Relaxed structures from a DFT study of Si substituting for Al at the coincidence interface of RuAl(110) with Ta-terminated WC-type TaN(0001)

They can include metastable forms and reference structures, such as a clean host or a free molecule. Learned potentials proposed many of the starting structures, and made any amorphous part.

A periodic cell (Al71N60Ru72SiTa80), relaxed in r2SCAN with the first 64 atoms held:
284
Lattice="5.9655 8.4365 0 -11.931 8.4365 0 0.6049 -0.4314 24.0188" pbc="T T T"
Ru -0.198 3.877 0.05
Ru 2.674 3.873 0.046
Ru -9.371 7.977 0.029
Ru 2.785 8.096 0.05
Ru 5.657 8.091 0.046
Ru -6.388 12.195 0.029
Ru -3.021 3.96 0.136
Ru -6.536 7.944 0.085
Ru -0.039 8.178 0.136
Ru -3.553 12.163 0.085
Al -7.869 5.762 0.229
Al -4.887 9.981 0.229
Al 1.196 1.733 0.281
Al -4.742 5.963 0.293
Al 4.179 5.951 0.281
Al -1.648 6.105 0.28
Al -1.759 10.181 0.293
Al 1.334 10.323 0.28
Al -1.744 1.773 0.514
Al 1.239 5.992 0.514
Al -7.832 10.123 0.498
Al -4.849 14.341 0.498
N -7.121 5.087 20.329
N -4.138 9.305 20.329
N 0.288 2.91 20.411
N 2.993 4.179 20.408
N -2.124 4.574 20.388
N 0.577 5.854 20.417
N -4.454 6.329 20.361
N -9.497 6.762 20.38
N 3.271 7.128 20.411
N -1.829 7.568 20.38
N -6.803 8.029 20.374
N 5.976 8.397 20.408
N 0.858 8.792 20.388
N -9.223 9.69 20.395
N 3.56 10.072 20.417
N -1.472 10.547 20.361
N -6.514 10.981 20.38
N 1.154 11.786 20.38
N -3.82 12.247 20.374
N -6.24 13.908 20.395
Ta -5.48 4.962 21.841
Ta -7.744 6.663 21.811
Ta -5.074 7.925 21.828
Ta -2.498 9.18 21.841
Ta -4.761 10.881 21.811
Ta -2.091 12.143 21.828
Ta -0.699 1.495 21.908
Ta 2.005 2.802 21.868
Ta -3.192 3.158 21.86
Ta -0.463 4.375 21.855
Ta 2.284 5.713 21.908
Ta -2.798 6.119 21.855
Ta 4.987 7.02 21.868
Ta -0.21 7.376 21.86
Ta -10.173 8.265 21.854
Ta 2.52 8.593 21.855
Ta -7.499 9.578 21.879
Ta 0.185 10.337 21.855
Ta -7.19 12.484 21.854
Ta -4.517 13.796 21.879
Ru -2.602 7.623 24.012
Ru 0.381 11.841 24.012
Al -4.739 3.883 2.29
Ru -6.281 5.934 2.284
Ru -3.243 5.974 2.321
Al -10.754 8.018 2.335
Al -4.776 8.024 2.27
Al -1.754 8.101 2.289
Ru -6.263 10.117 2.337
Ru -3.299 10.151 2.283
Ru -0.259 10.194 2.32
Al -7.772 12.236 2.334
Al -1.794 12.242 2.268
Ru -3.279 14.336 2.337
Ru -0.243 1.74 2.411
Al -1.717 3.864 2.389
Al 1.21 3.881 2.358
Ru -0.288 5.991 2.386
Ru 2.739 5.959 2.41
Al -7.817 8.031 2.361
Al 1.262 8.083 2.392
Al 4.193 8.099 2.357
Ru -9.308 10.165 2.392
Ru 2.695 10.209 2.386
Al -4.832 12.249 2.364
Ru -6.325 14.382 2.391
Al -4.767 5.945 4.439
Ru -9.259 8.046 4.439
Ru -6.254 8.035 4.412
Ru -3.268 8.052 4.412
Al -4.766 10.151 4.45
Al -1.782 10.163 4.435
Ru -6.279 12.263 4.438
Ru -3.267 12.256 4.414
Ru -0.291 12.276 4.412
Al -1.774 1.748 4.514
Al 1.192 1.741 4.54
Ru 2.693 3.844 4.46
Ru -3.265 3.857 4.451
Ru -0.288 3.862 4.483
Al -7.747 5.933 4.453
Al -1.783 5.964 4.506
Al 1.209 5.967 4.511
Al 4.175 5.96 4.539
Ru -0.287 8.073 4.456
Ru 2.696 8.082 4.482
Ru 5.676 8.063 4.461
Al -7.751 10.15 4.463
Al 1.2 10.183 4.505
Al -4.768 14.368 4.462
Al -4.766 3.807 6.527
Al -7.745 8.042 6.496
Al -4.766 8.062 6.505
Al -4.766 12.263 6.489
Al -1.779 12.265 6.534
Ru -0.299 1.755 6.623
Al -1.792 3.86 6.609
Al 1.201 3.856 6.569
Ru -6.238 5.927 6.59
Ru -3.307 5.936 6.618
Ru -0.286 5.963 6.62
Ru 2.685 5.972 6.622
Al -1.789 8.042 6.556
Al -10.721 8.072 6.554
Al 1.194 8.077 6.605
Al 4.185 8.073 6.569
Ru -3.278 10.147 6.558
Ru -9.217 10.177 6.583
Ru -6.261 10.151 6.569
Ru -0.304 10.163 6.598
Ru 2.7 10.184 6.631
Al -7.74 12.291 6.555
Ru -6.234 14.396 6.583
Ru -3.272 14.373 6.561
Si -4.83 5.938 8.595
Ru -6.288 7.992 8.627
Ru -9.181 8.06 8.632
Al -1.856 10.139 8.648
Ru -6.2 12.27 8.63
Ru -3.332 12.259 8.624
Al 1.268 1.753 8.664
Ru -3.333 3.9 8.749
Ru -0.267 3.869 8.727
Ru 2.696 3.878 8.669
Al -7.793 5.907 8.68
Al -1.753 5.927 8.747
Al 4.251 5.971 8.663
Ru -3.306 7.959 8.674
Ru -0.322 8.064 8.744
Ru 2.718 8.095 8.725
Ru 5.679 8.101 8.669
Al -4.778 10.111 8.671
Al -7.721 10.192 8.688
Al 1.19 10.158 8.746
Ru -0.265 12.289 8.679
Al -4.747 14.421 8.686
Al -1.775 1.789 8.763
Al 1.219 5.997 8.759
Al -4.843 8.026 10.529
Al -10.688 8.102 10.53
Al -1.856 12.231 10.509
Al -7.703 12.319 10.527
Al -1.774 3.869 10.743
Al -7.735 8.057 10.738
Al 1.217 8.08 10.742
Al -4.755 12.276 10.742
Al -4.891 3.632 10.818
Al 1.338 3.997 10.768
Al -1.908 7.867 10.785
Al 4.32 8.216 10.766
Ru -0.043 1.86 10.913
Ru -3.58 5.842 10.892
Ru 2.942 6.076 10.913
Ru -0.569 10.059 10.922
Ru -6.377 5.858 10.973
Ru -0.224 5.946 11.04
Ru -3.396 10.081 10.979
Ru -9.14 10.199 10.989
Ru -6.265 10.195 10.975
Ru 2.757 10.165 11.036
Ru -6.16 14.418 10.99
Ru -3.284 14.417 10.979
Ta -2.127 12.111 13.147
Ta -0.803 1.468 13.21
Ta 1.921 2.692 13.208
Ta -3.092 3.264 13.211
Ta -0.413 4.423 13.204
Ta -5.36 4.973 13.22
Ta 2.178 5.687 13.209
Ta -2.69 6.219 13.192
Ta -7.784 6.587 13.177
Ta 4.903 6.911 13.208
Ta -0.111 7.482 13.209
Ta -5.113 7.894 13.151
Ta -10.246 8.252 13.152
Ta 2.57 8.643 13.204
Ta -2.375 9.187 13.219
Ta -7.543 9.559 13.175
Ta 0.295 10.44 13.208
Ta -4.803 10.805 13.18
Ta -7.264 12.471 13.15
Ta -4.56 13.779 13.177
N -7.109 5.08 14.645
N -6.836 8.013 14.638
N -4.127 9.298 14.646
N -9.256 9.667 14.647
N -6.55 10.939 14.636
N -3.852 12.231 14.636
N -6.274 13.886 14.646
N -3.568 15.157 14.637
N 0.26 2.882 14.679
N -4.736 3.389 14.708
N 2.962 4.169 14.65
N -2.069 4.629 14.688
N 0.555 5.869 14.682
N -4.415 6.339 14.653
N 3.242 7.1 14.678
N -1.754 7.606 14.703
N 5.945 8.387 14.651
N 0.913 8.846 14.691
N 3.538 10.088 14.683
N -1.433 10.557 14.654
Ta -0.707 1.501 16.098
Ta 1.98 2.775 16.087
Ta -3.072 3.216 16.101
Ta -0.4 4.461 16.099
Ta -5.444 4.925 16.085
Ta 2.276 5.719 16.097
Ta -2.762 6.182 16.089
Ta -7.837 6.608 16.063
Ta 4.962 6.993 16.087
Ta -0.09 7.433 16.099
Ta -5.144 7.88 16.054
Ta -10.244 8.265 16.062
Ta 2.582 8.679 16.099
Ta -2.462 9.143 16.084
Ta -7.548 9.545 16.068
Ta 0.221 10.4 16.093
Ta -4.854 10.827 16.063
Ta -2.162 12.099 16.054
Ta -7.261 12.483 16.062
Ta -4.565 13.763 16.068
N 0.294 2.91 17.541
N 2.985 4.185 17.532
N -2.085 4.613 17.536
N -7.142 5.061 17.503
N 0.596 5.867 17.542
N -4.457 6.329 17.514
N 3.276 7.128 17.541
N -1.78 7.578 17.529
N -6.839 8.017 17.505
N 5.968 8.403 17.532
N 0.898 8.831 17.537
N -4.159 9.279 17.503
N -9.237 9.676 17.521
N 3.579 10.085 17.542
N -1.475 10.547 17.514
N -6.552 10.956 17.51
N 1.203 11.797 17.531
N -3.856 12.235 17.505
N -6.255 13.895 17.521
N -3.57 15.174 17.51
Ta -7.831 6.616 18.939
Ta -5.145 7.881 18.942
Ta -4.849 10.834 18.939
Ta -2.162 12.099 18.942
Ta -0.701 1.505 18.996
Ta 1.992 2.781 18.975
Ta -3.089 3.194 18.977
Ta -0.406 4.459 18.982
Ta -5.451 4.919 18.953
Ta 2.281 5.724 18.995
Ta -2.78 6.162 18.965
Ta 4.974 6.999 18.975
Ta -0.106 7.412 18.976
Ta -10.229 8.283 18.964
Ta 2.577 8.678 18.982
Ta -2.469 9.137 18.953
Ta -7.535 9.562 18.967
Ta 0.203 10.38 18.966
Ta -7.246 12.501 18.963
Ta -4.552 13.78 18.967

A periodic cell (Al71N60Ru72SiTa80), relaxed in r2SCAN with the first 64 atoms held:
284
Lattice="5.9655 8.4365 0 -11.931 8.4365 0 0.6049 -0.4314 24.0188" pbc="T T T"
Ru -0.198 3.877 0.05
Ru 2.674 3.873 0.046
Ru -9.371 7.977 0.029
Ru 2.785 8.096 0.05
Ru 5.657 8.091 0.046
Ru -6.388 12.195 0.029
Ru -3.021 3.96 0.136
Ru -6.536 7.944 0.085
Ru -0.039 8.178 0.136
Ru -3.553 12.163 0.085
Al -7.869 5.762 0.229
Al -4.887 9.981 0.229
Al 1.196 1.733 0.281
Al -4.742 5.963 0.293
Al 4.179 5.951 0.281
Al -1.648 6.105 0.28
Al -1.759 10.181 0.293
Al 1.334 10.323 0.28
Al -1.744 1.773 0.514
Al 1.239 5.992 0.514
Al -7.832 10.123 0.498
Al -4.849 14.341 0.498
N -7.121 5.087 20.329
N -4.138 9.305 20.329
N 0.288 2.91 20.411
N 2.993 4.179 20.408
N -2.124 4.574 20.388
N 0.577 5.854 20.417
N -4.454 6.329 20.361
N -9.497 6.762 20.38
N 3.271 7.128 20.411
N -1.829 7.568 20.38
N -6.803 8.029 20.374
N 5.976 8.397 20.408
N 0.858 8.792 20.388
N -9.223 9.69 20.395
N 3.56 10.072 20.417
N -1.472 10.547 20.361
N -6.514 10.981 20.38
N 1.154 11.786 20.38
N -3.82 12.247 20.374
N -6.24 13.908 20.395
Ta -5.48 4.962 21.841
Ta -7.744 6.663 21.811
Ta -5.074 7.925 21.828
Ta -2.498 9.18 21.841
Ta -4.761 10.881 21.811
Ta -2.091 12.143 21.828
Ta -0.699 1.495 21.908
Ta 2.005 2.802 21.868
Ta -3.192 3.158 21.86
Ta -0.463 4.375 21.855
Ta 2.284 5.713 21.908
Ta -2.798 6.119 21.855
Ta 4.987 7.02 21.868
Ta -0.21 7.376 21.86
Ta -10.173 8.265 21.854
Ta 2.52 8.593 21.855
Ta -7.499 9.578 21.879
Ta 0.185 10.337 21.855
Ta -7.19 12.484 21.854
Ta -4.517 13.796 21.879
Ru -2.602 7.623 24.012
Ru 0.381 11.841 24.012
Al -4.739 3.882 2.29
Ru -6.282 5.933 2.283
Ru -3.243 5.974 2.32
Al -10.756 8.018 2.335
Al -4.777 8.024 2.27
Al -1.757 8.1 2.29
Ru -6.264 10.118 2.338
Ru -3.3 10.152 2.283
Ru -0.26 10.192 2.32
Al -7.772 12.236 2.334
Al -1.794 12.242 2.269
Ru -3.281 14.337 2.337
Ru -0.244 1.739 2.412
Al -1.721 3.863 2.389
Al 1.21 3.88 2.358
Ru -0.289 5.989 2.386
Ru 2.738 5.956 2.411
Al -7.816 8.031 2.361
Al 1.263 8.08 2.392
Al 4.191 8.098 2.357
Ru -9.309 10.164 2.392
Ru 2.695 10.207 2.387
Al -4.835 12.25 2.365
Ru -6.325 14.383 2.392
Al -7.75 5.934 4.449
Al -4.769 5.944 4.434
Ru -9.26 8.05 4.437
Ru -6.255 8.04 4.414
Ru -3.273 8.054 4.412
Al -4.768 10.153 4.448
Al -1.785 10.162 4.433
Ru -6.282 12.265 4.44
Ru -3.27 12.258 4.412
Ru -0.29 12.272 4.412
Al -1.773 1.745 4.517
Al 1.191 1.74 4.543
Ru 2.694 3.84 4.461
Ru -3.269 3.852 4.455
Ru -0.292 3.857 4.481
Al -1.784 5.962 4.503
Al 1.208 5.963 4.515
Al 4.172 5.958 4.541
Ru -0.288 8.069 4.454
Ru 2.696 8.077 4.485
Ru 5.672 8.064 4.46
Al -7.757 10.152 4.468
Al 1.199 10.179 4.502
Al -4.77 14.37 4.465
Al -4.769 3.826 6.55
Al 1.199 3.878 6.548
Al -10.726 8.047 6.532
Al -4.772 8.042 6.528
Al -1.787 8.046 6.55
Al -7.76 8.053 6.498
Al -4.77 12.267 6.489
Al -1.788 12.259 6.529
Al -1.783 3.848 6.609
Ru -6.269 5.931 6.554
Ru -3.285 5.936 6.59
Ru -0.291 5.958 6.63
Ru 2.687 5.965 6.631
Al 1.194 8.069 6.604
Al 4.189 8.077 6.574
Ru -3.285 10.147 6.553
Ru -9.252 10.179 6.62
Ru -6.264 10.156 6.562
Ru -0.303 10.156 6.589
Ru 2.698 10.178 6.621
Al -7.751 12.284 6.561
Ru -6.242 14.396 6.589
Ru -3.274 14.376 6.568
Ru -0.27 1.754 6.654
Si 1.263 1.733 8.627
Al -4.841 5.919 8.647
Ru -6.324 8.04 8.626
Ru -9.219 8.104 8.637
Al -1.858 10.137 8.647
Ru -6.209 12.277 8.63
Ru -3.34 12.266 8.625
Ru -3.302 3.836 8.742
Ru -0.237 3.813 8.73
Ru 2.662 3.816 8.68
Al -7.771 5.91 8.675
Al -1.786 5.907 8.749
Al 4.249 5.969 8.665
Ru -3.281 8.001 8.668
Ru -0.32 8.047 8.742
Ru 2.72 8.078 8.726
Ru 5.703 8.143 8.674
Al -4.78 10.119 8.671
Al 1.187 10.134 8.745
Al -7.701 10.196 8.692
Ru -0.299 12.224 8.669
Al -4.747 14.429 8.686
Al -1.804 1.77 8.761
Al 1.213 5.975 8.761
Al -4.845 8.011 10.512
Al -10.694 8.088 10.548
Al -1.863 12.231 10.511
Al -7.71 12.315 10.527
Al -1.763 3.855 10.741
Al -7.747 8.061 10.74
Al 1.214 8.078 10.741
Al -4.76 12.277 10.742
Al -4.889 3.651 10.787
Al 1.335 4.014 10.798
Al -1.908 7.87 10.784
Al 4.317 8.215 10.764
Ru -0.025 1.854 10.874
Ru -3.553 5.837 10.928
Ru 2.937 6.07 10.908
Ru -0.573 10.057 10.929
Ru -6.387 5.864 10.988
Ru -0.234 5.945 11.036
Ru -3.404 10.08 10.989
Ru -9.158 10.202 10.964
Ru -6.269 10.197 10.979
Ru 2.755 10.162 11.041
Ru -6.167 14.416 10.982
Ru -3.287 14.418 10.975
Ta -5.108 7.895 13.149
Ta -2.126 12.114 13.149
Ta -0.798 1.468 13.195
Ta 1.926 2.689 13.205
Ta -3.09 3.264 13.209
Ta -0.412 4.425 13.205
Ta -5.356 4.972 13.221
Ta 2.182 5.687 13.211
Ta -2.685 6.225 13.207
Ta -7.785 6.587 13.179
Ta 4.905 6.911 13.207
Ta -0.109 7.482 13.209
Ta -10.246 8.252 13.154
Ta 2.572 8.643 13.204
Ta -2.373 9.19 13.221
Ta -7.543 9.563 13.172
Ta 0.298 10.443 13.207
Ta -4.802 10.806 13.181
Ta -7.263 12.471 13.15
Ta -4.559 13.779 13.175
N -7.108 5.081 14.647
N -6.833 8.014 14.636
N 5.946 8.387 14.648
N -4.125 9.299 14.647
N -9.255 9.667 14.646
N -6.55 10.939 14.636
N -3.851 12.233 14.637
N -6.273 13.885 14.646
N -3.567 15.156 14.637
N 0.262 2.882 14.675
N -4.734 3.39 14.708
N 2.963 4.169 14.651
N -2.068 4.629 14.69
N 0.557 5.869 14.682
N -4.414 6.34 14.655
N 3.244 7.1 14.678
N -1.751 7.609 14.709
N 0.915 8.847 14.69
N 3.541 10.087 14.677
N -1.431 10.558 14.655
Ta -0.706 1.501 16.093
Ta 1.981 2.775 16.085
Ta -3.07 3.216 16.1
Ta -0.399 4.461 16.099
Ta -5.443 4.926 16.086
Ta 2.277 5.72 16.098
Ta -2.761 6.183 16.093
Ta -7.836 6.609 16.063
Ta 4.963 6.993 16.086
Ta -0.087 7.434 16.1
Ta -5.143 7.881 16.054
Ta -10.243 8.265 16.062
Ta 2.584 8.68 16.099
Ta -2.46 9.144 16.086
Ta -7.547 9.546 16.068
Ta 0.222 10.401 16.093
Ta -4.853 10.827 16.064
Ta -2.16 12.1 16.054
Ta -7.26 12.483 16.062
Ta -4.564 13.764 16.068
N 0.294 2.91 17.539
N 2.986 4.185 17.532
N -2.083 4.612 17.537
N -7.141 5.061 17.503
N 0.597 5.867 17.542
N -4.456 6.329 17.514
N 3.277 7.129 17.54
N -1.779 7.579 17.531
N -6.838 8.018 17.505
N 5.968 8.404 17.531
N 0.9 8.831 17.537
N -4.158 9.28 17.503
N -9.237 9.677 17.52
N 3.581 10.085 17.541
N -1.474 10.548 17.514
N -6.552 10.956 17.51
N 1.204 11.797 17.53
N -3.855 12.236 17.505
N -6.254 13.895 17.52
N -3.569 15.174 17.51
Ta -7.831 6.616 18.939
Ta -5.145 7.881 18.942
Ta -4.848 10.834 18.939
Ta -2.162 12.099 18.942
Ta -0.701 1.505 18.995
Ta 1.992 2.781 18.975
Ta -3.088 3.194 18.977
Ta -0.405 4.459 18.982
Ta -5.451 4.919 18.953
Ta 2.282 5.724 18.995
Ta -2.78 6.162 18.966
Ta 4.975 7 18.975
Ta -0.105 7.412 18.977
Ta -10.228 8.283 18.963
Ta 2.578 8.678 18.982
Ta -2.468 9.137 18.953
Ta -7.534 9.562 18.967
Ta 0.203 10.38 18.966
Ta -7.246 12.501 18.963
Ta -4.552 13.78 18.967

A periodic cell (Al71N60Ru72SiTa80), relaxed in r2SCAN with the first 64 atoms held:
284
Lattice="5.9655 8.4365 0 -11.931 8.4365 0 0.6049 -0.4314 24.0188" pbc="T T T"
Ru -0.198 3.877 0.05
Ru 2.674 3.873 0.046
Ru -9.371 7.977 0.029
Ru 2.785 8.096 0.05
Ru 5.657 8.091 0.046
Ru -6.388 12.195 0.029
Ru -3.021 3.96 0.136
Ru -6.536 7.944 0.085
Ru -0.039 8.178 0.136
Ru -3.553 12.163 0.085
Al -7.869 5.762 0.229
Al -4.887 9.981 0.229
Al 1.196 1.733 0.281
Al -4.742 5.963 0.293
Al 4.179 5.951 0.281
Al -1.648 6.105 0.28
Al -1.759 10.181 0.293
Al 1.334 10.323 0.28
Al -1.744 1.773 0.514
Al 1.239 5.992 0.514
Al -7.832 10.123 0.498
Al -4.849 14.341 0.498
N -7.121 5.087 20.329
N -4.138 9.305 20.329
N 0.288 2.91 20.411
N 2.993 4.179 20.408
N -2.124 4.574 20.388
N 0.577 5.854 20.417
N -4.454 6.329 20.361
N -9.497 6.762 20.38
N 3.271 7.128 20.411
N -1.829 7.568 20.38
N -6.803 8.029 20.374
N 5.976 8.397 20.408
N 0.858 8.792 20.388
N -9.223 9.69 20.395
N 3.56 10.072 20.417
N -1.472 10.547 20.361
N -6.514 10.981 20.38
N 1.154 11.786 20.38
N -3.82 12.247 20.374
N -6.24 13.908 20.395
Ta -5.48 4.962 21.841
Ta -7.744 6.663 21.811
Ta -5.074 7.925 21.828
Ta -2.498 9.18 21.841
Ta -4.761 10.881 21.811
Ta -2.091 12.143 21.828
Ta -0.699 1.495 21.908
Ta 2.005 2.802 21.868
Ta -3.192 3.158 21.86
Ta -0.463 4.375 21.855
Ta 2.284 5.713 21.908
Ta -2.798 6.119 21.855
Ta 4.987 7.02 21.868
Ta -0.21 7.376 21.86
Ta -10.173 8.265 21.854
Ta 2.52 8.593 21.855
Ta -7.499 9.578 21.879
Ta 0.185 10.337 21.855
Ta -7.19 12.484 21.854
Ta -4.517 13.796 21.879
Ru -2.602 7.623 24.012
Ru 0.381 11.841 24.012
Al -4.739 3.881 2.29
Ru -6.281 5.932 2.283
Ru -3.241 5.973 2.32
Al -10.755 8.017 2.335
Al -4.774 8.023 2.269
Al -1.756 8.1 2.29
Ru -6.263 10.117 2.336
Ru -3.299 10.151 2.283
Ru -0.259 10.191 2.32
Al -7.773 12.235 2.336
Al -1.792 12.241 2.268
Ru -3.28 14.335 2.336
Ru -0.244 1.739 2.41
Al -1.718 3.862 2.392
Al 1.211 3.879 2.358
Ru -0.288 5.989 2.386
Ru 2.739 5.957 2.41
Al -7.816 8.03 2.362
Al 1.263 8.08 2.391
Al 4.194 8.097 2.358
Ru -9.308 10.163 2.391
Ru 2.695 10.207 2.386
Al -4.834 12.249 2.362
Ru -6.325 14.381 2.391
Al -7.749 5.932 4.448
Al -4.766 5.943 4.433
Ru -9.26 8.045 4.437
Ru -6.25 8.037 4.412
Ru -3.27 8.052 4.413
Al -4.765 10.15 4.448
Al -1.782 10.16 4.433
Ru -6.279 12.263 4.437
Ru -3.267 12.256 4.41
Ru -0.288 12.27 4.413
Al -1.776 1.745 4.512
Al 1.192 1.739 4.538
Ru 2.692 3.842 4.464
Ru -3.268 3.851 4.454
Ru -0.285 3.858 4.485
Al -1.782 5.96 4.503
Al 1.209 5.963 4.514
Al 4.176 5.956 4.538
Ru -0.286 8.069 4.454
Ru 2.696 8.076 4.482
Ru 5.676 8.06 4.461
Al -7.75 10.149 4.462
Al 1.202 10.178 4.505
Al -4.768 14.368 4.463
Al -4.767 3.824 6.549
Al -7.749 8.047 6.49
Al -4.767 8.039 6.531
Al -4.763 12.263 6.486
Al -1.785 12.257 6.529
Ru -0.3 1.752 6.621
Al -1.784 3.851 6.61
Al 1.203 3.852 6.585
Ru -6.265 5.928 6.553
Ru -3.283 5.935 6.59
Ru -0.288 5.954 6.625
Ru 2.69 5.96 6.622
Al -1.782 8.041 6.553
Al -10.722 8.07 6.553
Al 1.197 8.066 6.605
Al 4.184 8.068 6.57
Ru -3.28 10.143 6.553
Ru -9.217 10.18 6.583
Ru -6.256 10.154 6.564
Ru -0.301 10.152 6.591
Ru 2.698 10.176 6.629
Al -7.743 12.287 6.559
Ru -6.235 14.393 6.585
Ru -3.273 14.373 6.565
Al 1.262 1.727 8.641
Al -4.838 5.918 8.646
Ru -6.318 8.043 8.627
Ru -9.186 8.052 8.633
Al -1.854 10.135 8.648
Ru -6.199 12.269 8.623
Ru -3.334 12.261 8.624
Ru -3.301 3.831 8.742
Ru 2.675 3.868 8.729
Al -7.76 5.9 8.675
Al -1.787 5.909 8.749
Al 1.223 6.001 8.736
Al 4.249 5.962 8.664
Ru -3.273 7.997 8.678
Ru -0.317 8.047 8.749
Ru 2.723 8.084 8.729
Ru 5.678 8.095 8.674
Al -4.774 10.115 8.672
Al -7.727 10.198 8.684
Ru -0.294 12.22 8.672
Al -4.745 14.418 8.689
Al -1.758 1.776 8.765
Ru -0.242 3.869 8.771
Al 1.19 10.13 8.752
Al -4.842 8.012 10.514
Al -10.69 8.115 10.533
Al -1.859 12.229 10.513
Al -7.662 12.313 10.534
Al -1.799 3.864 10.746
Si 1.323 3.977 10.73
Al -7.751 8.067 10.744
Al 1.224 8.061 10.748
Al -4.752 12.274 10.741
Al -4.885 3.643 10.789
Al -1.884 7.849 10.791
Al 4.304 8.19 10.765
Ru -0.018 1.903 10.922
Ru -3.561 5.837 10.932
Ru 2.914 6.004 10.897
Ru -0.572 10.049 10.931
Ru -6.386 5.863 10.993
Ru -0.157 5.883 11.034
Ru -3.4 10.077 10.99
Ru -9.152 10.242 10.978
Ru -6.267 10.189 10.979
Ru 2.766 10.151 11.041
Ru -6.163 14.423 10.989
Ru -3.288 14.419 10.98
Ta -5.11 7.897 13.149
Ta -2.127 12.115 13.149
Ta -0.806 1.463 13.21
Ta 1.914 2.711 13.196
Ta -3.092 3.263 13.213
Ta -0.412 4.421 13.2
Ta -5.358 4.97 13.222
Ta 2.169 5.687 13.207
Ta -2.685 6.223 13.208
Ta -7.788 6.59 13.18
Ta 4.904 6.912 13.21
Ta -0.111 7.484 13.213
Ta -10.248 8.263 13.151
Ta 2.57 8.641 13.206
Ta -2.372 9.186 13.219
Ta -7.545 9.57 13.175
Ta 0.297 10.443 13.208
Ta -4.801 10.806 13.182
Ta -7.259 12.477 13.153
Ta -4.558 13.782 13.177
N 2.96 4.173 14.648
N -7.109 5.082 14.647
N -6.835 8.017 14.635
N -4.126 9.299 14.647
N -9.258 9.676 14.64
N -6.55 10.941 14.637
N -3.851 12.234 14.638
N -6.273 13.887 14.648
N -3.568 15.16 14.636
N 0.259 2.883 14.677
N -4.736 3.39 14.71
N -2.068 4.628 14.689
N 0.553 5.869 14.684
N -4.416 6.34 14.655
N 3.239 7.098 14.677
N -1.754 7.607 14.71
N 5.945 8.389 14.652
N 0.912 8.846 14.691
N 3.538 10.087 14.683
N -1.433 10.558 14.654
Ta -0.707 1.502 16.098
Ta 1.979 2.777 16.084
Ta -3.072 3.216 16.102
Ta -0.401 4.461 16.099
Ta -5.444 4.927 16.086
Ta 2.275 5.72 16.097
Ta -2.762 6.183 16.093
Ta -7.837 6.611 16.063
Ta 4.962 6.994 16.087
Ta -0.09 7.434 16.101
Ta -5.145 7.882 16.054
Ta -10.244 8.268 16.061
Ta 2.582 8.679 16.1
Ta -2.462 9.144 16.086
Ta -7.549 9.548 16.067
Ta 0.22 10.401 16.094
Ta -4.854 10.828 16.064
Ta -2.162 12.1 16.055
Ta -7.261 12.485 16.062
Ta -4.565 13.766 16.069
N 0.294 2.911 17.54
N 2.985 4.186 17.531
N -2.084 4.613 17.537
N -7.142 5.062 17.503
N 0.596 5.867 17.542
N -4.458 6.33 17.515
N -9.535 6.739 17.509
N 3.276 7.128 17.541
N -1.78 7.579 17.531
N -6.839 8.019 17.504
N 5.968 8.404 17.532
N 0.898 8.831 17.538
N -4.159 9.28 17.503
N -9.238 9.678 17.519
N 3.579 10.085 17.543
N -1.475 10.548 17.515
N -6.553 10.957 17.51
N 1.203 11.797 17.531
N -3.856 12.237 17.505
N -6.255 13.896 17.521
Ta -7.832 6.617 18.939
Ta -5.145 7.881 18.942
Ta -4.849 10.835 18.939
Ta -2.162 12.1 18.942
Ta -0.701 1.506 18.996
Ta 1.991 2.782 18.975
Ta -3.089 3.194 18.977
Ta -0.406 4.459 18.982
Ta -5.452 4.919 18.953
Ta 2.281 5.724 18.995
Ta -2.78 6.162 18.966
Ta 4.974 7 18.976
Ta -0.106 7.412 18.977
Ta -10.229 8.284 18.963
Ta 2.577 8.678 18.982
Ta -2.469 9.137 18.953
Ta -7.535 9.563 18.967
Ta 0.203 10.381 18.966
Ta -7.246 12.502 18.963
Ta -4.552 13.781 18.967
